Relaxed structures: amorphous B45N35H20 at 2.505 g/cm³

A learned potential made each cell by melting and quenching, and DFT then relaxed it at 0 K.

A cell of the glass, at a fixed density (B52H23N41), relaxed in r2SCAN+rVV10:
116
Lattice="9.1604 0 0 0 9.1604 0 0 0 9.1604" pbc="T T T"
B 8.124 2.696 0.044
B 6.418 6.933 0.022
N 1.118 7.374 0.023
B 7.626 1.068 0.222
N 2.703 3.131 0.269
B 1.761 2.101 0.592
N 5.116 2.961 0.677
B 8.369 4.905 0.718
B 1.436 6.22 0.696
B 0.134 8.206 0.667
N 6.376 0.651 0.815
B 4.335 7.858 0.849
B 6.243 3.979 0.925
B 3.821 3.687 0.993
N 4.003 5.227 1.033
B 6.025 8.283 1.045
B 5.286 1.53 1.196
N 0.481 5.299 1.209
B 5.538 5.568 1.235
N 7.715 3.663 1.274
N 1.792 1.251 1.805
B 2.904 6.054 1.761
H 2.513 8.12 1.84
N 3.343 7.539 2.021
N 0.142 8.288 2.102
N 4.356 1.257 2.339
H 3.459 3.417 2.293
B 1.018 4.674 2.336
B 0.575 0.611 2.435
B 8.445 2.94 2.386
N 6.564 7.877 2.433
H 7.577 7.937 2.363
H 7.562 1.041 2.634
B 2.965 1.189 2.642
N 8.446 1.52 2.806
B 6.028 6.433 2.769
N 0.459 3.564 2.925
N 2.209 5.303 2.974
H 6.286 8.578 3.129
B 3.231 4.155 3.303
B 3.794 7.562 3.475
B 0.445 7.984 3.47
H 4.287 4.598 3.566
H 6.965 3.044 3.651
B 4.734 1.487 3.814
H 8.021 4.97 3.841
B 6.96 5.481 3.817
N 4.882 6.804 3.75
N 0.839 0.182 3.894
H 5.118 2.924 4.003
B 1.127 3.068 4.084
N 6.033 0.984 4.288
N 2.617 3.197 4.301
B 1.477 5.861 4.347
B 8.914 1.214 4.361
B 6.221 2.479 4.443
B 2.195 0.185 4.471
B 3.181 1.708 4.465
N 0.529 6.931 4.461
H 5.307 4.8 4.634
N 3.018 8.098 4.568
H 7.091 7.85 4.71
H 8.096 0.678 5.043
N 0.411 2.391 5.044
N 6.101 5.304 5.065
B 5.347 6.69 5.141
B 6.022 0.264 5.515
N 1.811 5.137 5.534
N 6.407 7.916 5.466
B 2.656 3.96 5.618
N 2.384 1.026 5.689
H 8.528 4.774 5.73
B 3.069 7.396 5.827
H 7.58 2.805 5.855
N 6.563 2.972 5.882
H 3.935 4.384 5.915
H 0.417 8.766 5.892
B 0.503 7.599 5.967
B 1.289 2.025 6.196
B 6.565 4.487 6.283
N 4.264 6.631 6.266
N 7.979 4.812 6.583
N 1.876 7.246 6.733
N 5.712 0.862 6.775
N 2.391 3.049 6.788
B 7.005 7.555 6.782
H 3.248 2.487 6.895
B 1.744 5.772 6.898
B 2.979 0.537 6.983
B 4.172 5.247 6.962
N 8.473 7.244 6.956
H 8.519 1.78 7.061
B 5.974 2.204 7.076
B 4.505 0.227 7.438
N 0.332 1.768 7.358
N 5.465 4.69 7.533
B 8.37 5.815 7.496
B 4.65 7.643 7.544
H 0.663 5.548 7.557
N 2.838 5.15 7.849
N 6.104 7.338 7.787
H 8.676 7.867 7.753
N 2.003 0.161 8.011
B 0.682 0.631 8.202
H 7.696 3.214 8.213
B 2.251 3.733 8.157
B 2.145 7.897 8.235
H 0.925 3.807 8.274
B 5.649 3.3 8.37
H 4.467 0.422 8.654
B 0.521 2.568 8.685
N 3.641 7.328 8.741
B 6.257 5.109 8.814
N 7.692 5.686 8.848
N 8.735 0.103 9.03
B 3.256 5.91 9.078

A cell of the glass, at a fixed density (B53H24N41), relaxed in r2SCAN+rVV10:
118
Lattice="9.1914 0 0 0 9.1914 0 0 0 9.1914" pbc="T T T"
N 2.217 1.453 0.039
B 1.667 5.358 0.205
B 1.552 0.11 0.263
H 6.897 3.25 0.43
B 1.072 2.412 0.494
H 3.878 3.41 0.511
N 3.082 5.869 0.478
B 5.404 0.423 0.628
B 8.366 5.892 0.553
H 2.941 1.508 0.752
B 4.777 2.721 0.829
N 0.566 6.04 0.938
N 1.5 3.809 1.04
B 5.962 6.281 1.036
H 0.518 4.052 1.202
N 7.338 6.397 1.396
N 8.224 8.725 1.373
B 3.548 6.812 1.474
N 0.264 1.774 1.649
B 2.22 8.679 1.596
N 4.959 7.048 1.706
N 5.126 0.319 2.065
B 9.037 0.466 2.072
N 5.313 2.789 2.121
H 4.37 4.848 2.172
B 7.838 7.516 2.219
H 0.144 2.412 2.433
B 2.038 4.015 2.399
B 0.717 6.048 2.356
B 3.454 0.251 2.505
B 5.441 8.121 2.607
B 5.755 1.552 2.745
B 4.457 3.806 2.709
B 2.755 7.765 2.713
B 1.072 8.175 2.893
H 7.82 4.84 3.023
N 9.187 7.082 3.03
N 3.06 3.206 3.082
N 1.537 5.145 3.134
N 6.82 8.038 3.237
B 3.233 1.657 3.485
N 6.893 1.378 3.585
H 4.901 4.411 3.736
B 0.305 0.108 3.837
B 7.488 0.083 3.834
H 4.827 7.671 3.772
H 4.378 1.667 3.928
B 3.77 8.295 3.854
H 2.936 3.636 3.999
B 7.584 4.895 4.19
B 0.819 1.526 4.436
B 0.412 7.604 4.437
H 8.98 4.667 4.509
B 7.454 2.338 4.581
N 9.067 2.539 4.608
B 1.433 5.251 4.602
B 6.903 7.597 4.667
N 2.314 1.631 4.797
N 6.823 3.761 4.772
B 5.324 3.962 4.833
N 7.372 6.124 4.986
N 3.642 8.713 5.2
B 8.448 8.709 5.152
B 0.249 3.73 5.377
H 4.191 5.639 5.444
N 0.922 6.457 5.377
H 5.348 0.671 5.512
N 1.905 4.178 5.489
B 2.646 0.411 5.605
B 8.545 6.807 5.624
B 2.786 2.835 5.663
N 4.466 2.974 5.7
N 5.075 5.207 5.691
N 5.863 7.659 5.666
N 6.933 1.954 6.026
B 6.151 6.234 5.984
H 3.137 7.267 6.013
B 4.904 8.642 6.064
B 5.355 1.726 6.25
N 8.77 0.284 6.405
B 7.21 3.452 6.362
N 8.636 3.92 6.577
B 4.812 4.065 6.819
H 8.367 6.989 6.763
B 7.81 1.23 6.945
N 2.182 0.222 6.991
H 1.207 2.515 6.981
B 1.432 6.517 6.952
N 2.881 6.996 6.977
N 2.213 2.692 7.078
H 6.533 6.065 7.149
B 2.329 4.218 7.234
B 0.689 0.05 7.275
H 3.51 6.24 7.265
H 7.282 7.947 7.388
N 6.211 3.788 7.471
H 0.769 7.314 7.495
N 4.615 8.759 7.57
B 4.55 1.279 7.721
N 3.715 4.52 7.677
B 9.017 4.696 7.681
B 3.128 8.339 7.698
B 2.83 1.548 7.825
N 1.286 5.136 7.849
N 7.659 1.743 8.236
B 6.593 4.994 8.261
N 7.09 8.214 8.345
B 6.592 2.649 8.637
N 8.02 5.174 8.573
B 5.736 8.561 8.596
N 0.388 9.056 8.649
H 0.432 2.69 8.713
B 4.119 5.247 8.863
H 2.752 8.292 8.882
H 8.308 1.605 8.989
N 5.248 1.71 9.094
N 5.528 5.475 9.127
B 8.255 8.656 9.143

A cell of the glass, at a fixed density (B52H23N41), relaxed in r2SCAN+rVV10:
116
Lattice="9.1604 0 0 0 9.1604 0 0 0 9.1604" pbc="T T T"
B 1.267 7.105 0.019
B 1.724 8.634 0.293
N 9.067 1.663 0.373
B 7.863 5.291 0.441
B 7.774 0.928 0.539
N 3.986 6.866 0.538
B 5.203 1.376 0.732
B 8.962 7.653 0.667
N 7.882 3.861 0.805
N 8.024 8.715 0.9
N 6.606 1.713 0.992
N 1.824 4.221 1.038
H 1.131 4.955 0.994
B 2.605 6.632 1.042
H 7.112 8.287 1.041
N 8.441 6.411 1.239
H 6.124 7.112 1.185
B 2.711 1.464 1.344
H 0.328 1.894 1.301
B 6.763 3.113 1.351
N 2.437 9.133 1.356
B 5 7.31 1.489
N 4.175 1.824 1.611
B 4.481 3.034 2.21
N 1.722 2.048 2.306
N 5.743 3.661 2.25
B 1.883 3.524 2.352
H 7.735 4.654 2.408
H 4.955 5.703 2.444
B 7.725 6.612 2.399
B 1.987 8.319 2.479
N 2.5 6.9 2.555
H 8.005 8.599 2.687
H 0.247 4.643 2.758
N 4.83 7.97 2.766
B 5.765 4.977 2.93
N 7.245 5.393 2.922
N 3.391 3.724 2.956
H 3.533 4.73 3.022
H 6.495 1.562 3.079
B 0.992 1.247 3.226
N 7.581 7.824 3.213
B 3.703 7.26 3.342
N 0.958 4.265 3.379
N 1.149 8.942 3.4
H 3.33 1.192 3.497
B 6.044 8.4 3.605
H 7.362 3.207 3.71
B 6.432 0.883 4.034
N 0.023 1.871 4.021
B 1.525 5.434 4.198
B 3.508 3.093 4.262
N 3.366 1.696 4.368
B 0.192 3.311 4.406
B 7.311 5.175 4.412
N 7.799 3.733 4.473
B 8.258 7.647 4.528
N 5.76 5.219 4.568
B 8.137 1.119 4.68
H 5.52 1.397 4.667
H 5.941 7.653 4.685
N 3.788 6.846 4.792
B 0.908 8.386 4.773
N 8.079 6.312 5.093
B 0.545 6.418 5.131
B 5.265 6.606 5.075
B 2.896 5.538 5.202
N 8.616 8.921 5.277
N 3.741 3.951 5.391
B 3.012 1.062 5.569
B 6.791 1.562 5.646
B 5.067 4.514 5.65
N 2.195 8.93 5.65
B 7.519 3.122 5.802
N 0.774 3.444 5.791
H 6.176 2.69 5.926
B 3.435 7.96 5.918
H 4.364 8.748 5.914
H 5.957 8.93 5.917
H 7.846 6.359 6.077
H 5.598 6.79 6.182
N 6.553 0.336 6.534
B 7.896 8.752 6.568
N 3.352 1.84 6.748
B 3.447 3.269 6.711
N 7.83 4.225 6.72
N 0.814 5.965 6.688
B 0.193 4.457 6.833
B 2.423 5.75 6.845
B 0.715 2.549 6.883
B 1.405 9.121 6.888
N 5.46 4.611 6.997
N 0.731 1.152 7.24
N 3.197 7.295 7.302
B 6.809 4.812 7.431
N 8.145 7.708 7.474
B 0.395 7.043 7.652
B 5.887 0.124 7.936
B 2.921 4.485 7.876
B 1.923 7.956 7.907
B 4.54 4.046 7.972
H 7.671 2.537 8.135
N 0.548 3.523 8.06
B 6.933 7.111 8.08
N 5.688 7.784 8.079
B 3.531 1.468 8.158
B 4.319 7.26 8.346
H 6.94 0.463 8.521
N 7.108 5.726 8.507
N 4.761 0.877 8.59
B 1.089 1.185 8.688
H 3.817 4.876 8.687
H 5.007 3.347 8.808
B 1.917 3.545 8.846
B 8.53 2.969 8.861
N 2.394 1.936 9.039

A cell of the glass, at a fixed density (B53H23N40), relaxed in r2SCAN+rVV10:
116
Lattice="9.152 0 0 0 9.152 0 0 0 9.152" pbc="T T T"
H 1.051 7.417 0.011
N 4.259 1.789 0.109
H 6.82 8.923 0.392
B 5.66 1.69 0.484
N 1.475 6.736 0.641
B 7.99 6.853 0.634
B 3.353 4.315 0.682
N 1.795 1.913 0.774
B 1.82 3.533 0.792
B 5.173 6.995 0.911
B 2.732 7.523 0.942
B 3.254 1.925 1.134
H 6.559 4.038 1.245
B 7.25 8.234 1.223
N 8.489 1.859 1.408
B 0.257 6.616 1.508
B 6.582 6.721 1.586
H 2.596 8.656 1.678
N 4.295 4.469 1.771
B 7.89 5.673 1.842
N 3.866 6.954 1.792
B 0.776 1.295 1.913
N 6.023 1.551 1.902
B 8.461 3.258 1.885
N 7.312 4.185 1.928
B 7.39 1.08 2.043
H 1.705 3.995 1.956
H 4.253 3.674 2.383
B 4.055 5.67 2.501
N 7.824 8.959 2.547
N 3.649 1.898 2.569
B 3.601 8.197 2.616
H 4.527 8.933 2.567
B 0.65 3.636 2.782
N 0.626 7.339 2.832
B 0.257 8.868 2.847
B 5.063 1.605 2.934
B 8.981 5.963 3.096
N 1.199 2.188 3.194
B 7.252 6.538 3.246
B 6.609 4.19 3.363
B 2.636 1.948 3.572
N 0.539 4.783 3.647
B 7.212 8.137 3.647
B 1.642 7.205 3.811
N 3.879 5.612 3.91
N 2.88 8.052 3.936
H 8.273 1.825 4.033
N 6.671 5.425 3.978
H 4.425 3.502 4.175
B 0.331 1.631 4.327
N 0.657 0.143 4.432
N 5.538 1.752 4.393
B 5.701 3.285 4.456
B 3.551 4.353 4.497
B 3.316 6.676 4.751
N 6.954 8.86 4.84
B 2.237 0.008 4.905
B 6.798 1.095 5.017
N 2.942 1.43 4.976
B 1.235 4.927 4.959
N 1.739 6.362 4.953
H 8.055 3.759 5.195
N 2.446 3.891 5.165
B 6.238 5.548 5.303
B 4.483 1.19 5.461
H 4.597 9.15 5.52
H 0.288 3.276 5.592
N 0.63 2.299 5.66
B 2.167 2.526 5.843
N 5.985 4.068 5.791
B 0.377 8.587 5.803
H 0.496 4.762 5.889
N 6.117 6.725 6.088
B 7.11 7.938 6.064
N 7.341 1.878 6.239
B 7.4 3.515 6.157
N 3.624 6.775 6.183
N 8.607 7.55 6.17
N 1.858 8.516 6.298
B 2.11 6.928 6.351
H 9.008 0.429 6.713
B 8.84 1.647 6.666
N 4.928 1.779 6.844
B 4.849 6.908 6.835
H 3.998 4.151 6.88
B 5.149 4.182 6.999
H 6.85 8.619 7.062
B 6.297 1.697 7.301
B 9.031 6.742 7.263
H 3.439 0.49 7.373
N 2.525 2.436 7.445
N 7.969 4.162 7.422
N 1.243 6.345 7.419
B 2.508 8.955 7.632
H 2.566 3.43 7.719
B 3.895 1.83 7.835
B 7.148 5.208 7.953
H 7.214 7.25 7.979
N 0.054 2.16 8.074
B 9.115 3.688 8.138
N 5.731 4.915 8.102
H 2.808 7.121 8.199
H 5.412 8.505 8.169
H 1.536 0.43 8.264
N 7.864 6.507 8.266
B 1.487 1.77 8.418
B 4.688 7.612 8.477
B 1.745 5.588 8.625
B 4.683 5.88 8.58
N 3.159 7.962 8.648
N 6.71 1.729 8.664
N 3.302 5.258 8.782
H 8.525 0.296 8.909
N 0.971 4.295 8.937
B 8.19 1.456 9.008

A cell of the glass, at a fixed density (B51H23N40), relaxed in r2SCAN+rVV10:
114
Lattice="9.0946 0 0 0 9.0946 0 0 0 9.0946" pbc="T T T"
H 5.414 1.187 0.022
N 5.084 2.159 0.08
N 2.595 2.561 0.123
H 6.744 9.005 0.093
B 0.678 0.245 0.208
N 3.431 7.128 0.183
N 0.9 6.419 0.303
H 3.248 0.122 0.426
N 8.966 1.438 0.379
H 2.115 3.348 0.516
B 8.76 7.456 0.538
H 5.814 2.675 0.575
N 0.234 3.916 0.634
B 6.199 6.782 0.916
B 3.678 2.081 0.974
B 3.82 6.145 1.13
B 6.293 0.124 1.177
N 3.478 0.562 1.315
N 7.58 6.917 1.297
H 6.119 4.105 1.606
N 2.778 5.29 1.584
B 1.647 6.216 1.624
B 8.515 1.294 1.813
B 0.692 8.862 1.843
N 5.165 6.211 1.854
N 7.095 0.947 2.006
B 4.79 8.983 1.974
B 0.405 3.683 2.136
B 2.307 0.461 2.237
N 3.702 2.878 2.308
H 7.646 3.06 2.349
H 4.614 3.356 2.291
B 7.948 6.292 2.51
B 5.898 4.882 2.55
B 0.996 7.449 2.633
N 8.55 2.689 2.67
B 2.808 4.319 2.719
H 2.661 7.176 2.84
B 4.72 7.489 2.862
H 9.05 6.556 2.959
N 1.33 4.151 3.091
N 7.294 5.255 3.129
N 5.037 0.837 3.231
B 6.402 1.381 3.166
B 3.906 1.887 3.513
N 2.628 0.912 3.607
N 3.309 7.374 3.604
B 9.037 9.045 3.592
H 7.97 8.519 3.688
B 5.054 4.362 3.991
N 3.572 4.837 3.969
N 1.05 8.049 4.031
N 5.595 7.647 4.097
B 8.27 2.437 4.228
N 6.823 2.133 4.286
B 2.514 8.626 4.321
H 1.054 1.354 4.441
B 5.319 8.993 4.352
B 7.431 4.852 4.505
B 3.143 6.171 4.509
N 0.046 1.182 4.648
N 4.503 2.869 4.641
B 1.016 4.394 4.566
H 8.542 6.64 4.88
N 1.593 5.898 5.021
N 8.604 4.079 5.091
B 0.556 7.098 5.068
H 1.899 2.507 5.206
B 3.481 3.906 5.202
N 6.077 5.043 5.176
B 5.691 2.16 5.323
B 5.614 6.732 5.294
N 1.944 3.493 5.453
N 5.298 0.597 5.682
N 4.035 6.403 5.783
B 8.933 0.434 6.031
H 1.902 5.739 5.967
N 2.838 8.74 5.98
N 6.471 7.534 6.304
N 0.377 8.07 6.263
B 6.477 8.955 6.316
B 3.901 0.675 6.352
B 3.967 5.027 6.439
B 5.992 4.344 6.581
N 7.61 0.695 6.686
H 0.939 1.019 6.711
N 6.116 2.769 6.671
B 3.567 7.454 6.735
B 8.553 4.202 6.788
B 1.852 3.673 6.923
B 1.524 8.904 6.875
B 7.405 2.077 7.016
H 8.896 7.692 7.014
H 0.99 5.689 7.073
N 3.711 1.756 7.179
N 0.875 4.749 7.432
B 7.349 5.217 7.423
H 2.366 6.877 7.38
N 8.486 2.879 7.506
B 6.808 6.794 7.471
B 4.828 2.666 7.711
B 2.644 2.536 7.835
B 4.478 4.329 7.756
B 5.872 5.339 8.136
B 4.436 7.66 8.254
N 1.602 8.744 8.348
H 4.777 8.812 8.37
N 5.804 6.843 8.569
H 8.354 7.91 8.577
H 7.043 4.86 8.684
B 2.104 7.333 8.667
B 8.94 2.713 8.865
H 4.903 4.735 8.889
B 0.65 5.014 8.921
